Relaxed crystal structures

ZnS (P63mc), relaxed in HSE06:
{"group": "P6_3mc", "cell": {"a": 3.837, "c": 25.063}, "sites": [["Zn", "2a", 0, 0, 0], ["Zn", "2b", "1/3", "2/3", 0.1249], ["Zn", "2b", "1/3", "2/3", 0.3751], ["Zn", "2b", "1/3", "2/3", 0.7501], ["S", "2a", 0, 0, 0.0937], ["S", "2b", "1/3", "2/3", 0.2187], ["S", "2b", "1/3", "2/3", 0.4688], ["S", "2b", "1/3", "2/3", 0.8439]]}

ZnF2 (P42/mnm), relaxed in HSE06:
{"group": "P4_2/mnm", "cell": {"a": 4.74, "c": 3.143}, "sites": [["Zn", "2a", 0, 0, 0], ["F", "4f", 0.304, 0.304, 0]]}

Zn3GaOF7 (Imm2), relaxed in HSE06:
{"group": "Imm2", "cell": {"a": 6.851, "b": 6.237, "c": 6.49}, "sites": [["Ga", "2a", 0, 0, 0.02], ["Zn", "2b", 0, 0.5, -0.0216], ["Zn", "4d", 0, 0.2424, 0.476], ["O", "2a", 0, 0, 0.3002], ["F", "2a", 0, 0, 0.7206], ["F", "2b", 0, 0.5, 0.2827], ["F", "2b", 0, 0.5, 0.6738], ["F", "8e", 0.1868, 0.2363, -0.008]]}

Zn5GeF12 (C2/m), relaxed in HSE06:
{"group": "C2/m", "cell": {"a": 9.357, "b": 6.779, "c": 7.555, "beta": 111.48}, "sites": [["Zn", "2a", 0, 0, 0], ["Zn", "4i", 0.3349, 0, 0.3231], ["Zn", "4i", 0.3392, 0, 0.8366], ["Ge", "2c", 0, 0, 0.5], ["F", "4g", 0, 0.3053, 0], ["F", "4i", 0.1045, 0, 0.2838], ["F", "4i", 0.2315, 0, 0.0293], ["F", "4i", 0.4361, 0, 0.6279], ["F", "8j", 0.1818, 0.2032, 0.6801]]}

Zn9GeF20 (C2/m), relaxed in HSE06:
{"group": "C2/m", "cell": {"a": 14.413, "b": 6.753, "c": 7.49, "beta": 92.89}, "sites": [["Ge", "2a", 0, 0, 0], ["Zn", "4i", 0.2059, 0, 0.2012], ["Zn", "4i", 0.402, 0, 0.3983], ["Zn", "4i", 0.2029, 0, 0.6911], ["Zn", "4i", 0.3979, 0, 0.8977], ["Zn", "2c", 0, 0, 0.5], ["F", "4i", 0.0647, 0, 0.7427], ["F", "4i", 0.2593, 0, 0.952], ["F", "4i", 0.462, 0, 0.1541], ["F", "4i", 0.6611, 0, 0.362], ["F", "4i", 0.8595, 0, 0.5613], ["F", "8j", 0.1095, 0.2035, 0.1094], ["F", "8j", 0.303, 0.1955, 0.3007], ["F", "4h", 0, 0.305, 0.5]]}

MgZn8GeF20 (C2/m), relaxed in HSE06:
{"group": "C2/m", "cell": {"a": 14.358, "b": 6.741, "c": 7.485, "beta": 92.8}, "sites": [["Ge", "2a", 0, 0, 0], ["Zn", "4i", 0.2055, 0, 0.2029], ["Zn", "4i", 0.4027, 0, 0.3995], ["Zn", "4i", 0.2016, 0, 0.6912], ["Zn", "4i", 0.3974, 0, 0.8983], ["Mg", "2c", 0, 0, 0.5], ["F", "4i", 0.0627, 0, 0.7397], ["F", "4i", 0.2585, 0, 0.9524], ["F", "4i", 0.4621, 0, 0.1548], ["F", "4i", 0.6617, 0, 0.3621], ["F", "4i", 0.8628, 0, 0.5619], ["F", "8j", 0.1096, 0.2039, 0.1091], ["F", "8j", 0.303, 0.1957, 0.3019], ["F", "4h", 0, 0.3013, 0.5]]}

MgZn8GeF20 (Cm), relaxed in HSE06:
{"group": "Cm", "cell": {"a": 14.375, "b": 6.74, "c": 7.477, "beta": 92.92}, "sites": [["Ge", "2a", 0.0005, 0, 0.0001], ["Zn", "2a", 0.207, 0, 0.2019], ["Zn", "2a", 0.7938, 0, 0.7989], ["Mg", "2a", 0.4018, 0, 0.3988], ["Zn", "2a", 0.5969, 0, 0.6012], ["Zn", "2a", 0.2037, 0, 0.6898], ["Zn", "2a", 0.7973, 0, 0.3088], ["Zn", "2a", 0.3979, 0, 0.8982], ["Zn", "2a", 0.6012, 0, 0.104], ["Zn", "2a", 0, 0, 0.4996], ["F", "2a", 0.065, 0, 0.7414], ["F", "2a", 0.9357, 0, 0.2561], ["F", "2a", 0.2594, 0, 0.9518], ["F", "2a", 0.7406, 0, 0.0489], ["F", "2a", 0.4611, 0, 0.1579], ["F", "2a", 0.5377, 0, 0.8467], ["F", "2a", 0.6611, 0, 0.3628], ["F", "2a", 0.3399, 0, 0.6351], ["F", "2a", 0.8594, 0, 0.5613], ["F", "2a", 0.1407, 0, 0.4379], ["F", "4b", 0.1099, 0.2034, 0.1101], ["F", "4b", 0.8903, 0.2037, 0.891], ["F", "4b", 0.3053, 0.1938, 0.3031], ["F", "4b", 0.6965, 0.1956, 0.699], ["F", "4b", 0.4977, 0.1931, 0.4976]]}

Mg2Zn9GeF24 (C2/m), relaxed in HSE06:
{"group": "C2/m", "cell": {"a": 14.325, "b": 6.722, "c": 9.25, "beta": 105.05}, "sites": [["Ge", "2a", 0, 0, 0], ["Zn", "4i", 0.1727, 0, 0.8299], ["Mg", "4i", 0.3369, 0, 0.6677], ["Zn", "2d", 0.5, 0, 0.5], ["Zn", "4i", 0.2529, 0, 0.2576], ["Zn", "4i", 0.4149, 0, 0.0842], ["Zn", "4i", 0.0867, 0, 0.4251], ["F", "4i", 0.1069, 0, 0.2168], ["F", "4i", 0.2667, 0, 0.0396], ["F", "4i", 0.4355, 0, 0.8693], ["F", "4i", 0.6019, 0, 0.6984], ["F", "4i", 0.7639, 0, 0.5278], ["F", "4i", 0.9346, 0, 0.3694], ["F", "8j", 0.0916, 0.2033, 0.9076], ["F", "8j", 0.255, 0.1936, 0.7469], ["F", "8j", 0.4162, 0.1939, 0.5852]]}

Zn7GeF16 (C2), relaxed in r2SCAN:
{"group": "C2", "cell": {"a": 9.479, "b": 11.416, "c": 6.98, "beta": 131.6}, "sites": [["Ge", "2a", 0, 0.0792, 0], ["Zn", "2a", 0, 0.5817, 0], ["Zn", "4c", 0.2583, 0.9142, 0.5201], ["Zn", "4c", 0.2572, 0.3296, 0.003], ["Zn", "2b", 0, 0.6692, 0.5], ["Zn", "2b", 0, 0.1701, 0.5], ["F", "4c", 0.2402, 0.204, 0.1921], ["F", "4c", 0.2209, 0.6902, 0.1675], ["F", "4c", 0.9407, 0.0486, 0.642], ["F", "4c", 0.9485, 0.5552, 0.6691], ["F", "4c", 0.9641, 0.8078, 0.6724], ["F", "4c", 0.9739, 0.3029, 0.6765], ["F", "4c", 0.2072, 0.9385, 0.1832], ["F", "4c", 0.1937, 0.443, 0.1551]]}

Mg3Zn15Ge2F40 (Pm), relaxed in HSE06:
{"group": "Pm", "cell": {"a": 14.357, "b": 6.733, "c": 7.471, "beta": 92.94}, "sites": [["Ge", "1a", 0.0001, 0, 0.0001], ["Zn", "1a", 0.2076, 0, 0.2017], ["Zn", "1a", 0.7927, 0, 0.7983], ["Mg", "1a", 0.4031, 0, 0.3995], ["Mg", "1a", 0.5973, 0, 0.6009], ["Zn", "1a", 0.2039, 0, 0.6901], ["Zn", "1a", 0.7964, 0, 0.3097], ["Zn", "1a", 0.3991, 0, 0.8968], ["Zn", "1a", 0.6013, 0, 0.1037], ["Zn", "1a", -0.0001, 0, 0.4995], ["F", "1a", 0.0651, 0, 0.7415], ["F", "1a", 0.9353, 0, 0.2561], ["F", "1a", 0.2601, 0, 0.9517], ["F", "1a", 0.7402, 0, 0.0491], ["F", "1a", 0.4618, 0, 0.1574], ["F", "1a", 0.5387, 0, 0.8431], ["F", "1a", 0.6601, 0, 0.3656], ["F", "1a", 0.3404, 0, 0.6348], ["F", "1a", 0.859, 0, 0.5616], ["F", "1a", 0.1409, 0, 0.4378], ["F", "2c", 0.1099, 0.2031, 0.1099], ["F", "2c", 0.8896, 0.2036, 0.8908], ["F", "2c", 0.3061, 0.1937, 0.3035], ["F", "2c", 0.6943, 0.1938, 0.6967], ["F", "2c", 0.5002, 0.1911, 0.5002], ["Ge", "1b", 0.5006, 0.5, 0.0001], ["Zn", "1b", 0.7069, 0.5, 0.2018], ["Zn", "1b", 0.2939, 0.5, 0.7994], ["Mg", "1b", 0.9017, 0.5, 0.3988], ["Zn", "1b", 0.0969, 0.5, 0.6014], ["Zn", "1b", 0.7034, 0.5, 0.6899], ["Zn", "1b", 0.2976, 0.5, 0.3091], ["Zn", "1b", 0.8977, 0.5, 0.898], ["Zn", "1b", 0.1013, 0.5, 0.104], ["Zn", "1b", 0.5002, 0.5, 0.5003], ["F", "1b", 0.5649, 0.5, 0.7426], ["F", "1b", 0.436, 0.5, 0.2573], ["F", "1b", 0.759, 0.5, 0.9511], ["F", "1b", 0.2407, 0.5, 0.0492], ["F", "1b", 0.9611, 0.5, 0.1578], ["F", "1b", 0.0376, 0.5, 0.8467], ["F", "1b", 0.1613, 0.5, 0.3629], ["F", "1b", 0.8395, 0.5, 0.6348], ["F", "1b", 0.3599, 0.5, 0.562], ["F", "1b", 0.6406, 0.5, 0.4379], ["F", "2c", 0.61, 0.2964, 0.11], ["F", "2c", 0.3907, 0.2963, 0.8909], ["F", "2c", 0.8052, 0.3061, 0.3031], ["F", "2c", 0.1966, 0.3044, 0.6992], ["F", "2c", 0.9977, 0.3068, 0.4977]]}

Mg3Zn15Ge2F40 (P1), relaxed in r2SCAN:
{"group": "P1", "cell": {"a": 14.304, "b": 6.665, "c": 7.39, "alpha": 89.98, "beta": 92.61, "gamma": 90.03}, "sites": [["Ge", "1a", 0, -0.0245, -0.0002], ["Zn", "1a", 0.2079, 0, 0.2019], ["Zn", "1a", 0.7922, 0.0004, 0.7985], ["Mg", "1a", 0.4031, -0.0054, 0.4006], ["Mg", "1a", 0.5973, -0.0051, 0.6001], ["Zn", "1a", 0.2039, 0.0049, 0.6915], ["Zn", "1a", 0.7963, 0.0044, 0.3085], ["Zn", "1a", 0.3992, 0.0093, 0.8991], ["Zn", "1a", 0.601, 0.0089, 0.1017], ["Zn", "1a", 0, 0.0081, 0.4995], ["F", "1a", 0.0649, 0.0186, 0.7443], ["F", "1a", 0.9353, 0.0172, 0.2535], ["F", "1a", 0.2601, 0.0267, 0.9533], ["F", "1a", 0.7401, 0.0282, 0.0477], ["F", "1a", 0.462, -0.005, 0.1584], ["F", "1a", 0.5384, -0.0044, 0.8424], ["F", "1a", 0.6595, 0.0109, 0.3638], ["F", "1a", 0.3409, 0.0109, 0.6368], ["F", "1a", 0.8594, 0.0047, 0.563], ["F", "1a", 0.1406, 0.0051, 0.4369], ["F", "1a", 0.0965, 0.1878, 0.1], ["F", "1a", 0.1249, 0.7819, 0.114], ["F", "1a", 0.9033, 0.1882, 0.9], ["F", "1a", 0.874, 0.782, 0.8895], ["F", "1a", 0.3054, 0.1885, 0.3057], ["F", "1a", 0.3073, 0.7984, 0.305], ["F", "1a", 0.6952, 0.1889, 0.6942], ["F", "1a", 0.6928, 0.7987, 0.6959], ["F", "1a", 0.5002, 0.1853, 0.5002], ["F", "1a", 0.5002, 0.8, 0.5005], ["Ge", "1a", 0.5006, 0.5247, 0.0003], ["Zn", "1a", 0.7073, 0.4991, 0.2016], ["Zn", "1a", 0.2934, 0.4998, 0.7997], ["Mg", "1a", 0.9018, 0.5054, 0.3999], ["Zn", "1a", 0.097, 0.5053, 0.6005], ["Zn", "1a", 0.7035, 0.4954, 0.6913], ["Zn", "1a", 0.2975, 0.495, 0.3083], ["Zn", "1a", 0.898, 0.4909, 0.8999], ["Zn", "1a", 0.1009, 0.4907, 0.1022], ["Zn", "1a", 0.5002, 0.4919, 0.5005], ["F", "1a", 0.5648, 0.4817, 0.7456], ["F", "1a", 0.4361, 0.4825, 0.255], ["F", "1a", 0.7592, 0.4715, 0.9526], ["F", "1a", 0.2404, 0.4729, 0.0481], ["F", "1a", 0.9613, 0.5042, 0.1585], ["F", "1a", 0.0373, 0.5053, 0.8454], ["F", "1a", 0.1605, 0.4861, 0.3619], ["F", "1a", 0.8402, 0.4893, 0.6368], ["F", "1a", 0.3602, 0.4951, 0.5635], ["F", "1a", 0.6403, 0.4951, 0.4369], ["F", "1a", 0.5966, 0.3116, 0.1006], ["F", "1a", 0.6255, 0.7179, 0.112], ["F", "1a", 0.4037, 0.3116, 0.9007], ["F", "1a", 0.3755, 0.7181, 0.889], ["F", "1a", 0.8044, 0.3108, 0.3058], ["F", "1a", 0.8065, 0.7011, 0.304], ["F", "1a", 0.1975, 0.3093, 0.6967], ["F", "1a", 0.195, 0.7027, 0.6984], ["F", "1a", 0.9978, 0.3129, 0.4978], ["F", "1a", 0.9978, 0.7022, 0.4978]]}

Mg3Zn15Ge2F40 (P1), relaxed in HSE06:
{"group": "P1", "cell": {"a": 14.357, "b": 6.732, "c": 7.468, "alpha": 89.99, "beta": 92.93, "gamma": 90.01}, "sites": [["Ge", "1a", 0.0002, -0.0058, 0.0004], ["Zn", "1a", 0.2077, 0, 0.2019], ["Zn", "1a", 0.7927, 0.0002, 0.7985], ["Mg", "1a", 0.4032, -0.0011, 0.3997], ["Mg", "1a", 0.5973, -0.001, 0.601], ["Zn", "1a", 0.204, 0.0022, 0.6903], ["Zn", "1a", 0.7965, 0.0021, 0.3098], ["Zn", "1a", 0.3991, 0.0031, 0.8971], ["Zn", "1a", 0.6013, 0.003, 0.1038], ["Zn", "1a", 0, 0.0031, 0.4997], ["F", "1a", 0.0651, 0.0059, 0.7419], ["F", "1a", 0.9354, 0.0056, 0.2562], ["F", "1a", 0.2602, 0.0072, 0.9519], ["F", "1a", 0.7403, 0.0074, 0.0493], ["F", "1a", 0.4618, -0.0012, 0.1576], ["F", "1a", 0.5387, -0.0012, 0.8432], ["F", "1a", 0.6601, 0.004, 0.3657], ["F", "1a", 0.3404, 0.0038, 0.6351], ["F", "1a", 0.8591, 0.0025, 0.5618], ["F", "1a", 0.1409, 0.0024, 0.4379], ["F", "1a", 0.1061, 0.1995, 0.1073], ["F", "1a", 0.1139, 0.7934, 0.1124], ["F", "1a", 0.8935, 0.2001, 0.8935], ["F", "1a", 0.8857, 0.793, 0.8889], ["F", "1a", 0.3058, 0.1921, 0.3036], ["F", "1a", 0.3065, 0.8046, 0.304], ["F", "1a", 0.6946, 0.1923, 0.6969], ["F", "1a", 0.6939, 0.8047, 0.6966], ["F", "1a", 0.5002, 0.1893, 0.5003], ["F", "1a", 0.5002, 0.8072, 0.5003], ["Ge", "1a", 0.5006, 0.5071, 0.0001], ["Zn", "1a", 0.707, 0.5008, 0.2019], ["Zn", "1a", 0.2939, 0.5009, 0.7996], ["Mg", "1a", 0.9018, 0.5022, 0.399], ["Zn", "1a", 0.097, 0.5022, 0.6015], ["Zn", "1a", 0.7034, 0.499, 0.6902], ["Zn", "1a", 0.2977, 0.4989, 0.3093], ["Zn", "1a", 0.8978, 0.4982, 0.8983], ["Zn", "1a", 0.1013, 0.4981, 0.1041], ["Zn", "1a", 0.5002, 0.498, 0.5004], ["F", "1a", 0.5648, 0.4953, 0.743], ["F", "1a", 0.436, 0.4953, 0.2574], ["F", "1a", 0.7591, 0.4937, 0.9513], ["F", "1a", 0.2408, 0.4939, 0.0493], ["F", "1a", 0.9612, 0.5022, 0.158], ["F", "1a", 0.0376, 0.5025, 0.8468], ["F", "1a", 0.1613, 0.4966, 0.3629], ["F", "1a", 0.8396, 0.4973, 0.6351], ["F", "1a", 0.3599, 0.4987, 0.5623], ["F", "1a", 0.6406, 0.4986, 0.4381], ["F", "1a", 0.6063, 0.301, 0.1074], ["F", "1a", 0.614, 0.7082, 0.1123], ["F", "1a", 0.3946, 0.301, 0.8937], ["F", "1a", 0.3869, 0.7082, 0.889], ["F", "1a", 0.8049, 0.3086, 0.3032], ["F", "1a", 0.8056, 0.6964, 0.3035], ["F", "1a", 0.1971, 0.3069, 0.6993], ["F", "1a", 0.1963, 0.6981, 0.6991], ["F", "1a", 0.9978, 0.3097, 0.4979], ["F", "1a", 0.9977, 0.6961, 0.4979]]}

Mg3Zn15Ge2F40 (P-1), relaxed in HSE06:
{"group": "P-1", "cell": {"a": 14.379, "b": 6.726, "c": 7.443, "alpha": 89.99, "beta": 92.91, "gamma": 90}, "sites": [["Ge", "2i", 0.3927, -0.013, 0.3977], ["Mg", "1a", 0, 0, 0], ["Mg", "2i", 0.902, 0.5002, 0.4013], ["Zn", "2i", 0.1893, 0.0005, 0.1965], ["Zn", "2i", 0.1941, 0.0037, 0.7077], ["Zn", "2i", 0.396, 0.0031, 0.9054], ["Zn", "1b", 0, 0, 0.5], ["Zn", "1e", 0.5, 0.5, 0], ["Zn", "2i", 0.703, 0.4965, 0.202], ["Zn", "2i", 0.7038, 0.5026, 0.701], ["Zn", "2i", 0.902, 0.5, 0.9002], ["Zn", "1h", 0.5, 0.5, 0.5], ["F", "2i", 0.0578, 0.0015, 0.7602], ["F", "2i", 0.2565, 0.0076, 0.9618], ["F", "2i", 0.1361, 0.007, 0.4459], ["F", "2i", 0.4629, 0.0177, 0.1493], ["F", "2i", 0.3309, 0.013, 0.6585], ["F", "2i", 0.0944, 0.1935, 0.0963], ["F", "2i", 0.0926, 0.8027, 0.093], ["F", "2i", 0.2981, 0.1888, 0.3025], ["F", "2i", 0.2736, 0.7863, 0.2763], ["F", "2i", 0.4691, 0.215, 0.4803], ["F", "2i", 0.5638, 0.4845, 0.7584], ["F", "2i", 0.7642, 0.5157, 0.9597], ["F", "2i", 0.9604, 0.4998, 0.16], ["F", "2i", 0.1564, 0.485, 0.3578], ["F", "2i", 0.3576, 0.5235, 0.5541], ["F", "2i", 0.6027, 0.3021, 0.0991], ["F", "2i", 0.6003, 0.6906, 0.103], ["F", "2i", 0.8055, 0.3031, 0.3018], ["F", "2i", 0.8042, 0.6898, 0.3035], ["F", "2i", -0.0018, 0.308, 0.5028]]}
